Relaxed surfaces of TiZn3Pd4 (P21/m)

Miller indices refer to the conventional cell with roughly a = 4.5 Å, b = 5.8 Å, c = 9.0 Å, beta = 100.1°. A slab's termination, or an adsorbate's site, needn't be the most stable one. Unless it was free, the lattice is the bulk crystal's, which may come from another functional.

A (001) slab (8 Pd, 2 Ti and 6 Zn atoms), relaxed in r2SCAN:
16
Lattice="4.5243 0 0 0 5.7045 0 0 0 21.3793" pbc="T T F"
Zn 4.15 1.426 7.292
Zn 4.136 4.278 7.283
Pd 1.865 0.015 7.465
Pd 1.865 2.838 7.465
Ti 1.743 4.278 9.526
Pd 4.005 0.013 9.557
Pd 4.005 2.839 9.557
Zn 1.736 1.426 9.656
Zn 3.614 4.278 11.723
Pd 1.345 2.865 11.822
Pd 1.345 5.691 11.822
Ti 3.608 1.426 11.853
Pd 3.485 2.867 13.914
Pd 3.485 5.69 13.914
Zn 1.214 1.426 14.097
Zn 1.2 4.278 14.087

A (001) slab with O added as an adsorbate (1 O, 16 Pd, 4 Ti and 12 Zn atoms), relaxed in r2SCAN with the first 16 atoms held:
33
Lattice="4.5243 5.7045 0 -4.5243 5.7045 0 0 0 21.3793" pbc="T T F"
Zn -0.374 1.426 6.042
Zn -0.388 4.278 6.033
Zn -0.374 7.131 6.042
Zn -0.388 9.983 6.033
Pd 1.865 2.838 6.215
Pd -2.659 5.719 6.215
Pd 1.865 5.719 6.215
Pd 1.865 8.542 6.215
Pd -0.519 2.839 8.307
Ti -2.782 4.278 8.276
Ti 1.743 4.278 8.276
Pd -0.519 5.718 8.307
Pd 4.005 5.718 8.307
Pd -0.519 8.543 8.307
Zn -2.788 7.131 8.406
Zn 1.736 7.131 8.406
Zn -0.919 4.274 10.462
Zn -0.924 9.973 10.463
Ti -0.945 1.436 10.569
Pd 1.339 2.855 10.557
Pd -3.215 5.719 10.61
Pd 1.323 5.672 10.593
Ti -0.93 7.132 10.592
Pd 1.342 8.573 10.575
Pd -1.261 2.838 12.645
Pd -1.116 5.678 12.634
Pd 3.422 5.67 12.624
Pd -1.052 8.549 12.651
Zn 1.103 7.103 12.835
Zn 1.097 9.99 12.795
Zn 1.182 4.348 12.883
Zn -3.305 7.072 12.962
O 0.47 2.881 13.848

A (001) slab with CO added as an adsorbate (1 C, 1 O, 16 Pd, 4 Ti and 12 Zn atoms), relaxed in r2SCAN with the first 16 atoms held:
34
Lattice="4.5243 5.7045 0 -4.5243 5.7045 0 0 0 21.3793" pbc="T T F"
Zn -0.374 1.426 6.042
Zn -0.388 4.278 6.033
Zn -0.374 7.131 6.042
Zn -0.388 9.983 6.033
Pd 1.865 2.838 6.215
Pd -2.659 5.719 6.215
Pd 1.865 5.719 6.215
Pd 1.865 8.542 6.215
Pd -0.519 2.839 8.307
Ti -2.782 4.278 8.276
Ti 1.743 4.278 8.276
Pd -0.519 5.718 8.307
Pd 4.005 5.718 8.307
Pd -0.519 8.543 8.307
Zn -2.788 7.131 8.406
Zn 1.736 7.131 8.406
Zn -0.952 4.285 10.473
Pd 1.305 8.563 10.545
Zn -0.955 9.998 10.506
Ti -0.956 1.431 10.591
Pd 1.306 2.865 10.561
Pd -3.242 5.691 10.575
Pd 1.32 5.697 10.582
Ti -0.963 7.126 10.618
Pd -1.2 2.835 12.668
Pd -1.206 5.672 12.68
Pd -1.203 8.525 12.689
Zn 1.047 1.406 12.806
Zn 0.979 4.253 12.784
Pd 3.261 5.634 12.845
Zn 1.022 7.14 12.825
Zn 1.06 9.949 12.764
C 3.195 5.322 14.751
O 3.214 5.248 15.89

A (001) slab with CO added as an adsorbate (1 C, 1 O, 16 Pd, 4 Ti and 12 Zn atoms), relaxed in r2SCAN with the first 16 atoms held:
34
Lattice="4.5243 5.7045 0 -4.5243 5.7045 0 0 0 21.3793" pbc="T T F"
Zn -0.374 1.426 6.042
Zn -0.388 4.278 6.033
Zn -0.374 7.131 6.042
Zn -0.388 9.983 6.033
Pd 1.865 2.838 6.215
Pd -2.659 5.719 6.215
Pd 1.865 5.719 6.215
Pd 1.865 8.542 6.215
Pd -0.519 2.839 8.307
Ti -2.782 4.278 8.276
Ti 1.743 4.278 8.276
Pd -0.519 5.718 8.307
Pd 4.005 5.718 8.307
Pd -0.519 8.543 8.307
Zn -2.788 7.131 8.406
Zn 1.736 7.131 8.406
Ti -0.907 1.426 10.544
Zn -0.91 4.274 10.471
Zn -0.91 9.987 10.471
Pd 1.325 2.865 10.583
Pd -3.2 5.692 10.583
Pd 1.364 5.694 10.579
Ti -0.92 7.131 10.614
Pd 1.364 8.567 10.579
Pd -1.052 5.645 12.673
Pd -1.052 8.616 12.673
Pd -1.061 2.82 12.765
Pd 3.464 5.737 12.765
Zn -3.178 7.131 12.786
Zn 1.067 7.131 12.799
Zn -3.329 4.271 12.854
Zn 1.195 4.285 12.854
C -1.014 1.426 14.276
O -1.011 1.426 15.436
